Relaxed structures from a DFT study of these cases:
- HfCl4 adsorbed on a full inhibitor layer of 3-hexyne (bound by hexyne → C6H9* + H*; 2.6 per nm²) on bare C54-TiSi2(001)
- the reaction HfCl4 → HfCl3* + Cl* at a full inhibitor layer of 3-hexyne (bound by hexyne → C6H9* + H*; 2.6 per nm²) on bare C54-TiSi2(001)
- HfCl4 adsorbed on a full inhibitor layer of 3-hexyne (bound by hexyne → C6H9* + H*; 2.6 per nm²), less one molecule per cell, on bare C54-TiSi2(001)
- the reaction HfCl4 → HfCl3* + Cl* at a full inhibitor layer of 3-hexyne (bound by hexyne → C6H9* + H*; 2.6 per nm²), less one molecule per cell, on bare C54-TiSi2(001)

They can include metastable forms and reference structures, such as a clean host or a free molecule. Learned potentials proposed many of the starting structures, and made any amorphous part.

A slab (C24Cl4H40HfSi64Ti32), relaxed in r2SCAN+rVV10 with the first 48 atoms held:
165
Lattice="12.5473 0 0 -1.763 12.492 0 0 0 27.5" pbc="T T F"
Si 4.962 0.254 6
Ti 2.242 0.781 6
Si 12.07 1.307 6
Si 9.447 1.816 6
Ti 6.727 2.342 6
Si 4.008 2.869 6
Si 1.384 3.377 6
Ti 11.212 3.904 6
Si 8.493 4.43 6
Si 5.869 4.939 6
Ti 3.15 5.465 6
Si 0.43 5.992 6
Si 10.354 6.5 6
Ti 7.634 7.027 6
Si 4.915 7.553 6
Si 2.292 8.062 6
Ti -0.428 8.588 6
Si 9.4 9.115 6
Si 6.776 9.623 6
Ti 4.057 10.15 6
Si 1.338 10.676 6
Si -1.286 11.184 6
Ti 8.542 11.711 6
Si 5.822 12.238 6
Ti 0 0 8.127
Si 9.828 0.527 8.127
Si 7.204 1.035 8.127
Ti 4.485 1.562 8.127
Si 1.765 2.088 8.127
Si 11.689 2.596 8.127
Ti 8.97 3.123 8.127
Si 6.25 3.65 8.127
Si 3.627 4.158 8.127
Ti 0.907 4.684 8.127
Si 10.735 5.211 8.127
Si 8.112 5.719 8.127
Ti 5.392 6.246 8.127
Si 2.673 6.773 8.127
Si 0.049 7.281 8.127
Ti 9.877 7.808 8.127
Si 7.158 8.334 8.127
Si 4.534 8.842 8.127
Ti 1.815 9.369 8.127
Si -0.905 9.896 8.127
Si 9.019 10.404 8.127
Ti 6.299 10.931 8.127
Si 3.58 11.457 8.127
Si 0.956 11.965 8.127
Si 9.915 4.195 10.241
Si 1.816 5.713 10.236
Ti 3.612 7.792 10.246
Si 10.842 8.845 10.235
Ti 0.024 10.92 10.246
Ti 6.26 0.028 10.331
Si 3.514 0.519 10.253
Si 0.886 1.01 10.266
Ti 10.757 1.561 10.264
Si 8.007 2.127 10.309
Si 5.396 2.615 10.328
Ti 2.664 3.124 10.271
Si 0.009 3.662 10.258
Ti 7.198 4.688 10.343
Si 4.434 5.185 10.25
Ti -0.846 6.245 10.255
Si 8.956 6.789 10.308
Si 6.359 7.235 10.313
Si 0.938 8.336 10.273
Ti 8.095 9.339 10.289
Si 5.388 9.875 10.276
Si 2.769 10.355 10.307
Si 9.843 11.472 10.282
Si 7.214 11.953 10.29
Si 2.995 1.69 12.341
Si 10.424 3.059 12.301
Si 3.956 6.36 12.288
Si 11.331 7.692 12.345
Si 11.023 0.253 12.408
Ti 8.427 0.778 12.435
Ti 0.38 2.263 12.368
Si 8.05 3.487 12.435
Si 2.16 4.473 12.406
Si -0.31 4.847 12.373
Ti 9.618 5.565 12.411
Si 6.322 5.853 12.442
Ti 1.413 7.041 12.387
Si 8.942 8.148 12.422
Si 0.402 9.591 12.366
Ti 10.42 10.209 12.394
Si 7.763 10.637 12.417
Si 4.924 11.131 12.372
Ti 2.227 11.635 12.444
Si -0.345 12.226 12.367
Si 5.388 1.219 12.506
Ti 4.668 3.801 12.498
Ti 5.967 8.575 12.459
Si 3.4 9.006 12.469
H 5.652 11.972 13.532
H 6.969 9.853 13.567
H 4.952 0.09 13.667
C 12.295 0.679 13.746
C 7.476 2.322 13.746
H 3.08 4.026 13.657
C 2.065 8.641 13.747
C 6.03 2.334 13.881
C 6.957 6.9 13.878
C 8.39 7.075 13.851
C 1.435 9.966 13.869
C -1.448 11.829 13.861
H 9.144 1.036 14.337
H 0.048 2.736 14.425
H 1.751 6.561 14.366
H 10.44 5.339 14.687
H 5.023 7.046 14.712
C 6.027 7.466 14.743
C 10.78 10.814 14.743
C -0.184 1.708 14.846
C 8.41 1.795 14.8
C 5.296 3.022 14.818
C 1.936 7.593 14.818
H -1.092 9.965 14.826
C 1.757 10.973 14.758
H 4.24 2.78 14.924
H 1.063 11.799 14.889
H 9.125 2.557 15.138
C 9.195 7.089 15.147
H 10.04 7.781 15.054
H 11.383 1.88 15.308
H 2.888 7.411 15.332
H -0.147 7.926 15.291
H 1.876 1.442 15.461
C 9.739 5.694 15.465
H 3.59 10.107 15.455
H 8.971 11.691 15.502
H 7.064 0.322 15.639
H 6.919 4.192 15.587
H 8.932 4.965 15.553
C 0.807 7.834 15.816
H 7.158 9.004 15.756
C 2.824 10.806 15.801
C 9.717 10.946 15.793
C 0.877 1.417 15.903
C 5.892 3.928 15.85
H 5.326 4.859 15.936
C 6.305 8.346 15.926
H 9.204 9.994 15.945
C 7.772 1.077 15.983
H 8.597 7.429 15.996
H 3.304 11.757 16.029
H 5.439 8.975 16.143
H 0.731 0.436 16.354
H 10.317 5.688 16.394
H 0.974 8.751 16.382
Cl 2.434 4.629 16.51
H 0.728 7.002 16.516
H 8.537 0.579 16.583
H 7.239 1.775 16.626
H 0.826 2.168 16.696
H 2.416 10.417 16.742
H 5.918 3.466 16.846
H 6.507 7.759 16.833
H 10.125 11.245 16.767
Cl 3.976 1.353 17.82
Hf 3.105 3.421 18.356
Cl 4.663 4.642 19.53
Cl 1.272 3.114 19.713

A slab (C24H40Si64Ti32), relaxed in r2SCAN+rVV10 with the first 48 atoms held:
160
Lattice="12.5473 0 0 -1.763 12.492 0 0 0 25" pbc="T T F"
Si 4.962 0.254 6
Ti 2.242 0.781 6
Si 12.07 1.307 6
Si 9.447 1.816 6
Ti 6.727 2.342 6
Si 4.008 2.869 6
Si 1.384 3.377 6
Ti 11.212 3.904 6
Si 8.493 4.43 6
Si 5.869 4.939 6
Ti 3.15 5.465 6
Si 0.43 5.992 6
Si 10.354 6.5 6
Ti 7.634 7.027 6
Si 4.915 7.553 6
Si 2.292 8.062 6
Ti -0.428 8.588 6
Si 9.4 9.115 6
Si 6.776 9.623 6
Ti 4.057 10.15 6
Si 1.338 10.676 6
Si -1.286 11.184 6
Ti 8.542 11.711 6
Si 5.822 12.238 6
Ti 0 0 8.127
Si 9.828 0.527 8.127
Si 7.204 1.035 8.127
Ti 4.485 1.562 8.127
Si 1.765 2.088 8.127
Si 11.689 2.596 8.127
Ti 8.97 3.123 8.127
Si 6.25 3.65 8.127
Si 3.627 4.158 8.127
Ti 0.907 4.684 8.127
Si 10.735 5.211 8.127
Si 8.112 5.719 8.127
Ti 5.392 6.246 8.127
Si 2.673 6.773 8.127
Si 0.049 7.281 8.127
Ti 9.877 7.808 8.127
Si 7.158 8.334 8.127
Si 4.534 8.842 8.127
Ti 1.815 9.369 8.127
Si -0.905 9.896 8.127
Si 9.019 10.404 8.127
Ti 6.299 10.931 8.127
Si 3.58 11.457 8.127
Si 0.956 11.965 8.127
Si 9.913 4.196 10.24
Si 1.814 5.715 10.235
Ti 3.614 7.793 10.248
Si 10.843 8.845 10.239
Ti 0.025 10.919 10.246
Ti 6.26 0.028 10.331
Si 3.515 0.516 10.25
Si 0.885 1.012 10.262
Ti 10.756 1.562 10.266
Si 8.005 2.129 10.311
Si 5.393 2.616 10.33
Ti 2.661 3.125 10.272
Si 0.006 3.666 10.257
Ti 7.197 4.689 10.342
Si 4.436 5.182 10.25
Ti -0.848 6.248 10.253
Si 8.955 6.791 10.307
Si 6.359 7.233 10.315
Si 0.937 8.336 10.273
Ti 8.094 9.342 10.292
Si 5.388 9.874 10.273
Si 2.77 10.356 10.305
Si 9.843 11.473 10.284
Si 7.216 11.957 10.289
Si 2.995 1.683 12.33
Si 10.414 3.058 12.302
Si 3.958 6.355 12.284
Si 11.025 0.26 12.416
Ti 8.422 0.782 12.44
Ti 0.378 2.266 12.361
Si 8.039 3.495 12.441
Si 2.151 4.478 12.409
Si -0.32 4.853 12.373
Ti 9.614 5.566 12.408
Si 6.323 5.846 12.447
Ti 1.415 7.041 12.388
Si 11.334 7.687 12.351
Si 8.947 8.15 12.423
Si 0.402 9.59 12.367
Ti 10.42 10.214 12.401
Si 7.753 10.644 12.418
Si 4.936 11.133 12.37
Ti 2.226 11.629 12.443
Si -0.347 12.228 12.362
Si 5.387 1.212 12.5
Ti 4.656 3.796 12.504
Ti 5.967 8.579 12.462
Si 3.395 9.014 12.466
H 5.639 11.983 13.541
H 6.976 9.848 13.572
H 4.938 0.087 13.668
H 3.057 4.034 13.676
C 12.298 0.692 13.751
C 7.465 2.336 13.756
C 8.393 7.077 13.85
C 2.075 8.634 13.754
C 6.018 2.324 13.885
C 6.96 6.9 13.876
C 1.439 9.955 13.872
C -1.442 11.842 13.864
H 9.127 1.033 14.337
H 0.073 2.764 14.369
H 1.784 6.547 14.356
H 10.351 5.266 14.743
H 5.028 7.044 14.712
C 6.03 7.468 14.74
C -0.136 1.743 14.824
C 8.405 1.804 14.802
C 5.249 2.963 14.829
C 1.963 7.575 14.818
H -1.08 9.98 14.832
C 10.796 10.832 14.753
C 1.744 10.977 14.753
H 4.201 2.68 14.906
H 1.032 11.788 14.87
H 10.074 7.734 15.033
H 9.131 2.56 15.127
C 9.195 7.089 15.147
H 1.937 1.384 15.329
H 11.453 1.933 15.323
H 2.922 7.398 15.321
H -0.119 7.882 15.318
C 9.666 5.677 15.506
H 3.623 10.218 15.461
H 8.992 11.711 15.519
H 8.821 4.993 15.603
H 7.044 0.358 15.663
H 6.793 4.182 15.686
H 7.148 9.024 15.743
C 0.976 1.491 15.839
C 0.842 7.792 15.83
C 2.798 10.843 15.814
C 9.746 10.975 15.815
C 5.77 3.866 15.902
C 6.309 8.35 15.922
C 7.773 1.098 15.995
H 5.153 4.764 15.985
H 8.617 7.485 15.985
H 9.241 10.023 15.993
H 3.201 11.819 16.089
H 5.435 8.963 16.151
H 0.79 0.578 16.405
H 10.233 5.667 16.442
H 1.004 8.7 16.409
H 1.055 2.325 16.538
H 0.779 6.947 16.518
H 8.537 0.584 16.582
H 7.268 1.811 16.645
H 2.401 10.385 16.728
H 6.534 7.764 16.824
H 10.167 11.298 16.776
H 5.758 3.383 16.886

A slab (C24Cl4H40HfSi64Ti32), relaxed in r2SCAN+rVV10 with the first 48 atoms held:
165
Lattice="12.5473 0 0 -1.763 12.492 0 0 0 27.5" pbc="T T F"
Si 4.962 0.254 6
Ti 2.242 0.781 6
Si 12.07 1.307 6
Si 9.447 1.816 6
Ti 6.727 2.342 6
Si 4.008 2.869 6
Si 1.384 3.377 6
Ti 11.212 3.904 6
Si 8.493 4.43 6
Si 5.869 4.939 6
Ti 3.15 5.465 6
Si 0.43 5.992 6
Si 10.354 6.5 6
Ti 7.634 7.027 6
Si 4.915 7.553 6
Si 2.292 8.062 6
Ti -0.428 8.588 6
Si 9.4 9.115 6
Si 6.776 9.623 6
Ti 4.057 10.15 6
Si 1.338 10.676 6
Si -1.286 11.184 6
Ti 8.542 11.711 6
Si 5.822 12.238 6
Ti 0 0 8.127
Si 9.828 0.527 8.127
Si 7.204 1.035 8.127
Ti 4.485 1.562 8.127
Si 1.765 2.088 8.127
Si 11.689 2.596 8.127
Ti 8.97 3.123 8.127
Si 6.25 3.65 8.127
Si 3.627 4.158 8.127
Ti 0.907 4.684 8.127
Si 10.735 5.211 8.127
Si 8.112 5.719 8.127
Ti 5.392 6.246 8.127
Si 2.673 6.773 8.127
Si 0.049 7.281 8.127
Ti 9.877 7.808 8.127
Si 7.158 8.334 8.127
Si 4.534 8.842 8.127
Ti 1.815 9.369 8.127
Si -0.905 9.896 8.127
Si 9.019 10.404 8.127
Ti 6.299 10.931 8.127
Si 3.58 11.457 8.127
Si 0.956 11.965 8.127
Si 3.533 0.506 10.191
Si 9.906 4.183 10.24
Ti 3.613 7.802 10.205
Si 10.853 8.82 10.234
Ti 0.024 10.928 10.234
Ti 6.266 0 10.284
Si 0.845 1.043 10.334
Ti 10.733 1.57 10.269
Si 8.018 2.124 10.299
Si 5.395 2.651 10.313
Ti 2.663 3.127 10.296
Si 4.433 5.202 10.274
Si 1.818 5.723 10.266
Ti -0.852 6.237 10.284
Si 8.965 6.782 10.28
Si 6.336 7.296 10.276
Si 0.941 8.312 10.289
Ti 8.103 9.334 10.254
Si 5.38 9.894 10.252
Si 2.77 10.35 10.311
Si 9.851 11.467 10.285
Si 7.197 11.939 10.295
Si -0.004 3.677 10.36
Ti 7.181 4.699 10.4
Si 5.439 1.259 12.26
Si 3.03 1.594 12.26
Si 10.378 3.079 12.315
Si 4.007 6.47 12.291
Si 0.416 9.629 12.332
Si -0.373 12.208 12.349
Si 10.992 0.251 12.419
Ti 8.432 0.79 12.395
Si 2.315 4.519 12.397
Ti 9.489 5.549 12.391
Si 6.379 6.064 12.408
Si 11.372 7.677 12.351
Si 8.964 8.149 12.382
Ti 5.909 8.636 12.404
Si 3.391 9.009 12.411
Ti 10.436 10.19 12.381
Si 7.846 10.641 12.372
Si 4.787 11.171 12.446
Ti 2.219 11.678 12.37
Si 7.963 3.401 12.482
Ti 1.431 7.029 12.493
Ti 0.452 2.327 12.577
Ti 4.89 3.888 12.628
Si -0.4 4.944 12.55
H 6.889 9.979 13.44
H 5.757 11.941 13.447
H 3.665 11.622 13.541
H 3.16 4.088 13.702
C 8.415 6.964 13.737
C 7.393 2.22 13.814
C 7.005 7.193 13.828
C 2.106 8.755 13.759
C 1.436 10.055 13.827
C 5.978 1.946 13.897
C -1.515 11.838 13.888
C 12.022 0.562 13.956
H 9.179 1.048 14.196
H 10.062 5.717 14.419
H 1.8 6.716 14.411
H 5.141 7.733 14.628
H 4.11 1.511 14.708
Cl 5.455 4.866 14.726
C 6.218 7.896 14.702
H -0.76 10.014 14.654
C 10.936 10.682 14.659
C 1.645 11.062 14.74
C 8.4 1.68 14.776
Cl 1.598 2.269 14.843
Hf 1.152 4.599 14.788
C 9.297 6.449 14.836
H 0.948 11.896 14.774
C 5.098 1.897 14.941
C 2.016 7.79 14.869
H 9.076 2.458 15.144
H 11.143 2.063 15.207
H 9.974 7.217 15.234
C 11.43 1.012 15.288
H 2.97 7.534 15.339
H 10.497 0.465 15.419
H -0.06 8.1 15.394
H 7.082 0.166 15.612
H 8.024 4.855 15.556
H 8.995 10.891 15.616
H 3.348 10.168 15.704
H 9.752 9.31 15.758
C 9.95 10.384 15.752
C 7.935 0.774 15.913
C 0.912 8.04 15.89
C 6.675 8.666 15.896
H 7.748 8.845 15.865
C 2.633 10.979 15.863
C 8.559 5.72 15.952
H 6.167 9.634 15.953
H 3.19 11.913 15.955
Cl 11.739 4.571 16.13
H 8.737 0.095 16.209
H 0.555 0.167 16.446
C 5.277 2.307 16.357
H 7.819 6.368 16.418
H 1.084 8.976 16.417
H 6.195 2.866 16.521
C 12.242 0.821 16.585
H 4.434 2.939 16.649
Cl 2.659 5.131 16.565
H 0.877 7.237 16.625
H 9.261 5.385 16.712
H 10.335 10.636 16.746
H 7.66 1.353 16.791
H 6.443 8.132 16.825
H 2.137 10.814 16.826
H 5.265 1.437 17.024
H 0.056 1.773 16.967
H 11.61 0.379 17.357

A slab (C18Cl4H30HfSi64Ti32), relaxed in r2SCAN+rVV10 with the first 48 atoms held:
149
Lattice="12.5473 0 0 -1.763 12.492 0 0 0 25" pbc="T T F"
Si 4.962 0.254 6
Ti 2.242 0.781 6
Si 12.07 1.307 6
Si 9.447 1.816 6
Ti 6.727 2.342 6
Si 4.008 2.869 6
Si 1.384 3.377 6
Ti 11.212 3.904 6
Si 8.493 4.43 6
Si 5.869 4.939 6
Ti 3.15 5.465 6
Si 0.43 5.992 6
Si 10.354 6.5 6
Ti 7.634 7.027 6
Si 4.915 7.553 6
Si 2.292 8.062 6
Ti -0.428 8.588 6
Si 9.4 9.115 6
Si 6.776 9.623 6
Ti 4.057 10.15 6
Si 1.338 10.676 6
Si -1.286 11.184 6
Ti 8.542 11.711 6
Si 5.822 12.238 6
Ti 0 0 8.127
Si 9.828 0.527 8.127
Si 7.204 1.035 8.127
Ti 4.485 1.562 8.127
Si 1.765 2.088 8.127
Si 11.689 2.596 8.127
Ti 8.97 3.123 8.127
Si 6.25 3.65 8.127
Si 3.627 4.158 8.127
Ti 0.907 4.684 8.127
Si 10.735 5.211 8.127
Si 8.112 5.719 8.127
Ti 5.392 6.246 8.127
Si 2.673 6.773 8.127
Si 0.049 7.281 8.127
Ti 9.877 7.808 8.127
Si 7.158 8.334 8.127
Si 4.534 8.842 8.127
Ti 1.815 9.369 8.127
Si -0.905 9.896 8.127
Si 9.019 10.404 8.127
Ti 6.299 10.931 8.127
Si 3.58 11.457 8.127
Si 0.956 11.965 8.127
Si 3.558 0.493 10.185
Si 9.926 4.16 10.25
Si 1.801 5.732 10.229
Ti 3.6 7.796 10.216
Ti 6.268 0.018 10.297
Si 0.884 1.015 10.294
Ti 10.76 1.543 10.275
Si 8.01 2.136 10.318
Si 5.401 2.606 10.315
Ti 2.667 3.131 10.281
Si 0.009 3.632 10.274
Ti 7.184 4.684 10.347
Si 4.422 5.211 10.263
Ti -0.845 6.239 10.256
Si 8.967 6.757 10.292
Si 6.362 7.237 10.335
Si 0.907 8.363 10.278
Si 10.828 8.894 10.254
Ti 8.087 9.36 10.336
Si 5.378 9.902 10.303
Si 2.771 10.343 10.301
Ti 0.042 10.937 10.256
Si 9.83 11.467 10.318
Si 7.232 11.983 10.257
Si 3.001 1.569 12.224
Si 10.389 2.987 12.322
Si -0.312 4.824 12.349
Si 3.945 6.426 12.313
Si 11.342 7.712 12.32
Si 5.427 1.225 12.373
Si 2.18 4.547 12.394
Ti 9.644 5.543 12.413
Ti 1.379 7.058 12.372
Si 8.931 8.054 12.393
Si 3.382 8.939 12.423
Si 0.382 9.66 12.434
Si 7.553 10.751 12.387
Si 4.832 11.211 12.431
Ti 2.165 11.659 12.363
Si -0.538 12.233 12.396
Si 11.186 0.256 12.468
Ti 8.403 0.786 12.464
Ti 0.41 2.273 12.496
Si 8.006 3.524 12.478
Ti 4.645 3.804 12.49
Si 6.275 5.848 12.466
Ti 5.931 8.585 12.497
Ti 10.387 10.203 12.515
H 6.926 9.849 13.574
H 5.52 12.062 13.587
H 3.096 4.075 13.653
C 8.429 6.851 13.735
C 1.989 8.654 13.7
C 5.933 2.274 13.829
C 7.384 2.392 13.779
C 1.639 10.066 13.808
C 6.984 6.851 13.88
H 8.837 0.879 14.445
H 10.265 5.843 14.36
H 1.565 6.634 14.425
C 2.233 11.039 14.58
H 1.828 12.06 14.558
H 4.031 2.372 14.749
C 5.032 2.801 14.736
Hf 12.541 0.008 14.823
C 8.276 1.809 14.835
C 9.392 6.428 14.813
H 5.148 7.312 14.815
C 6.216 7.532 14.802
C 1.836 7.661 14.825
Cl 0.607 2.48 14.902
Cl 10.165 10.056 14.943
H 9.127 2.457 15.063
H 9.942 7.271 15.252
H 2.798 7.453 15.309
H 8.314 4.666 15.434
H -0.192 8.208 15.352
H 3.72 9.801 15.473
H 6.304 4.215 15.74
C 3.215 10.752 15.665
H 3.97 11.535 15.735
C 0.769 8.044 15.844
H 7.784 8.636 15.778
H 6.602 0.928 15.893
C 5.348 3.713 15.879
C 8.809 5.524 15.891
C 6.746 8.344 15.942
H 4.571 4.475 15.98
C 7.585 1.344 16.111
H 6.158 9.254 16.086
Cl 10.746 0.412 16.314
H 1.034 8.971 16.353
Cl 0.021 12.157 16.362
H 9.599 5.152 16.546
H 8.08 6.056 16.5
H 8.18 0.594 16.626
H 0.649 7.258 16.59
H 2.718 10.684 16.639
H 7.45 2.189 16.786
H 5.376 3.165 16.827
H 6.69 7.786 16.884

A slab (C18H30Si64Ti32), relaxed in r2SCAN+rVV10 with the first 48 atoms held:
144
Lattice="12.5473 0 0 -1.763 12.492 0 0 0 25" pbc="T T F"
Si 4.962 0.254 6
Ti 2.242 0.781 6
Si 12.07 1.307 6
Si 9.447 1.816 6
Ti 6.727 2.342 6
Si 4.008 2.869 6
Si 1.384 3.377 6
Ti 11.212 3.904 6
Si 8.493 4.43 6
Si 5.869 4.939 6
Ti 3.15 5.465 6
Si 0.43 5.992 6
Si 10.354 6.5 6
Ti 7.634 7.027 6
Si 4.915 7.553 6
Si 2.292 8.062 6
Ti -0.428 8.588 6
Si 9.4 9.115 6
Si 6.776 9.623 6
Ti 4.057 10.15 6
Si 1.338 10.676 6
Si -1.286 11.184 6
Ti 8.542 11.711 6
Si 5.822 12.238 6
Ti 0 0 8.127
Si 9.828 0.527 8.127
Si 7.204 1.035 8.127
Ti 4.485 1.562 8.127
Si 1.765 2.088 8.127
Si 11.689 2.596 8.127
Ti 8.97 3.123 8.127
Si 6.25 3.65 8.127
Si 3.627 4.158 8.127
Ti 0.907 4.684 8.127
Si 10.735 5.211 8.127
Si 8.112 5.719 8.127
Ti 5.392 6.246 8.127
Si 2.673 6.773 8.127
Si 0.049 7.281 8.127
Ti 9.877 7.808 8.127
Si 7.158 8.334 8.127
Si 4.534 8.842 8.127
Ti 1.815 9.369 8.127
Si -0.905 9.896 8.127
Si 9.019 10.404 8.127
Ti 6.299 10.931 8.127
Si 3.58 11.457 8.127
Si 0.956 11.965 8.127
Si 3.55 0.506 10.228
Si 0.901 1.019 10.226
Si -0.001 3.669 10.248
Si 1.818 5.725 10.237
Ti 3.603 7.8 10.242
Si 10.848 8.834 10.244
Si 9.834 11.462 10.232
Ti 6.272 0.032 10.299
Ti 10.763 1.555 10.287
Si 8.011 2.129 10.312
Si 5.404 2.588 10.346
Ti 2.663 3.117 10.297
Si 9.931 4.184 10.26
Si 4.432 5.192 10.262
Ti -0.848 6.243 10.261
Si 8.945 6.782 10.305
Si 6.35 7.233 10.328
Si 0.922 8.345 10.286
Ti 8.101 9.345 10.307
Si 5.379 9.913 10.324
Si 2.759 10.357 10.32
Ti 0.03 10.921 10.259
Si 7.215 11.959 10.28
Ti 7.199 4.681 10.363
Si 2.997 1.597 12.306
Ti 0.407 2.296 12.346
Si 3.956 6.39 12.301
Ti 10.38 10.198 12.328
Si -0.573 12.308 12.296
Si 11.239 0.146 12.368
Ti 8.472 0.775 12.419
Si 10.453 3.046 12.379
Si 2.174 4.494 12.415
Si -0.325 4.835 12.364
Ti 9.614 5.562 12.412
Ti 1.388 7.046 12.396
Si 11.326 7.681 12.381
Si 8.937 8.133 12.423
Si 7.71 10.7 12.405
Si 4.763 11.236 12.436
Ti 2.117 11.627 12.409
Si 5.393 1.179 12.458
Si 8.06 3.472 12.463
Ti 4.674 3.812 12.515
Si 6.321 5.848 12.473
Ti 5.929 8.565 12.479
Si 3.37 9.005 12.461
Si 0.313 9.618 12.452
H 6.915 9.914 13.541
H 5.653 11.984 13.52
H 3.077 4.058 13.688
C 7.48 2.293 13.755
C 2.008 8.679 13.754
C 6.027 2.228 13.867
C 6.954 6.913 13.897
C 8.386 7.083 13.86
C 1.438 10.019 13.89
H 9.117 0.954 14.347
H 1.751 6.608 14.413
H 10.35 5.254 14.696
C 1.756 11.06 14.739
C 8.418 1.749 14.8
C 5.232 2.885 14.784
H 5.032 7.081 14.761
C 6.037 7.497 14.765
C 1.941 7.641 14.847
H 1.075 11.91 14.784
H 4.193 2.568 14.865
H 9.163 2.49 15.115
H 10.073 7.713 15.056
C 9.194 7.066 15.153
H 2.918 7.487 15.322
H -0.114 8.024 15.401
C 9.665 5.645 15.47
H 3.564 10.244 15.549
H 6.746 4.135 15.65
H 8.82 4.958 15.55
H 7.058 0.314 15.676
H 7.216 9.034 15.724
C 2.789 10.967 15.821
C 5.727 3.804 15.858
H 5.095 4.693 15.932
C 0.855 7.889 15.888
C 6.347 8.404 15.919
C 7.782 1.061 16
H 8.617 7.44 16.002
H 3.265 11.935 15.986
H 5.499 9.063 16.121
H 10.237 5.607 16.402
H 1.069 8.788 16.465
H 8.545 0.56 16.599
H 7.269 1.782 16.635
H 0.779 7.045 16.575
H 5.713 3.324 16.843
H 6.539 7.84 16.842
H 2.359 10.651 16.78

A slab (C18H30Si64Ti32), relaxed in r2SCAN+rVV10 with the first 48 atoms held:
144
Lattice="12.5473 0 0 -1.763 12.492 0 0 0 25" pbc="T T F"
Si 4.962 0.254 6
Ti 2.242 0.781 6
Si 12.07 1.307 6
Si 9.447 1.816 6
Ti 6.727 2.342 6
Si 4.008 2.869 6
Si 1.384 3.377 6
Ti 11.212 3.904 6
Si 8.493 4.43 6
Si 5.869 4.939 6
Ti 3.15 5.465 6
Si 0.43 5.992 6
Si 10.354 6.5 6
Ti 7.634 7.027 6
Si 4.915 7.553 6
Si 2.292 8.062 6
Ti -0.428 8.588 6
Si 9.4 9.115 6
Si 6.776 9.623 6
Ti 4.057 10.15 6
Si 1.338 10.676 6
Si -1.286 11.184 6
Ti 8.542 11.711 6
Si 5.822 12.238 6
Ti 0 0 8.127
Si 9.828 0.527 8.127
Si 7.204 1.035 8.127
Ti 4.485 1.562 8.127
Si 1.765 2.088 8.127
Si 11.689 2.596 8.127
Ti 8.97 3.123 8.127
Si 6.25 3.65 8.127
Si 3.627 4.158 8.127
Ti 0.907 4.684 8.127
Si 10.735 5.211 8.127
Si 8.112 5.719 8.127
Ti 5.392 6.246 8.127
Si 2.673 6.773 8.127
Si 0.049 7.281 8.127
Ti 9.877 7.808 8.127
Si 7.158 8.334 8.127
Si 4.534 8.842 8.127
Ti 1.815 9.369 8.127
Si -0.905 9.896 8.127
Si 9.019 10.404 8.127
Ti 6.299 10.931 8.127
Si 3.58 11.457 8.127
Si 0.956 11.965 8.127
Si 3.557 0.498 10.218
Si 0.906 1.01 10.231
Si -0.002 3.659 10.248
Si 1.813 5.726 10.237
Ti 3.594 7.801 10.235
Si 10.832 8.858 10.228
Ti 0.034 10.925 10.249
Si 9.826 11.47 10.237
Ti 6.272 0.03 10.296
Ti 10.764 1.552 10.273
Si 8.009 2.137 10.317
Si 5.405 2.593 10.344
Ti 2.664 3.118 10.301
Si 9.935 4.162 10.264
Si 4.424 5.206 10.275
Ti -0.844 6.237 10.273
Si 8.953 6.773 10.297
Si 6.353 7.232 10.339
Si 0.913 8.357 10.286
Ti 8.098 9.345 10.322
Si 5.377 9.915 10.326
Si 2.763 10.357 10.317
Si 7.211 11.971 10.28
Ti 7.193 4.683 10.365
Si 2.998 1.573 12.292
Si 3.943 6.427 12.327
Si 11.321 7.748 12.327
Ti 10.354 10.202 12.336
Si -0.579 12.275 12.304
Si 11.235 0.185 12.379
Ti 8.46 0.795 12.429
Si 5.41 1.184 12.432
Ti 0.417 2.281 12.35
Si 10.446 2.996 12.389
Si 2.179 4.517 12.412
Si -0.306 4.78 12.378
Ti 9.658 5.577 12.403
Ti 1.375 7.056 12.386
Si 8.925 8.107 12.431
Si 7.69 10.736 12.406
Si 4.77 11.236 12.438
Ti 2.128 11.631 12.402
Si 8.065 3.5 12.489
Ti 4.658 3.8 12.521
Si 6.277 5.849 12.489
Ti 5.925 8.577 12.495
Si 3.361 8.982 12.461
Si 0.297 9.681 12.468
H 6.892 9.933 13.537
H 5.64 12.006 13.526
H 3.081 4.064 13.691
C 8.435 6.858 13.744
C 1.984 8.685 13.746
C 7.461 2.33 13.779
C 6.007 2.222 13.865
C 6.993 6.872 13.889
C 1.447 10.038 13.891
H 9.058 0.93 14.361
H 10.285 5.905 14.388
H 1.691 6.619 14.406
C 1.817 11.065 14.738
C 8.396 1.76 14.813
H 4.13 2.409 14.806
C 5.148 2.794 14.783
C 9.403 6.473 14.835
H 5.161 7.37 14.828
C 6.229 7.586 14.793
C 1.888 7.65 14.841
H 1.171 11.942 14.795
H 9.172 2.476 15.106
H 9.928 7.334 15.269
H 2.856 7.482 15.329
H -0.169 8.075 15.359
H 8.425 4.665 15.469
H 3.604 10.178 15.525
H 6.997 0.393 15.734
H 7.809 8.724 15.7
H 6.524 4.101 15.787
C 2.852 10.919 15.812
C 5.525 3.691 15.92
C 8.834 5.57 15.92
C 0.788 7.917 15.863
C 6.78 8.424 15.907
C 7.761 1.111 16.034
H 4.825 4.527 15.999
H 6.185 9.33 16.049
H 3.356 11.869 15.995
H 1.009 8.811 16.446
H 8.035 6.065 16.471
H 0.683 7.073 16.546
H 8.516 0.582 16.619
H 9.613 5.278 16.627
H 7.297 1.86 16.674
H 2.415 10.597 16.766
H 5.493 3.16 16.879
H 6.768 7.887 16.864
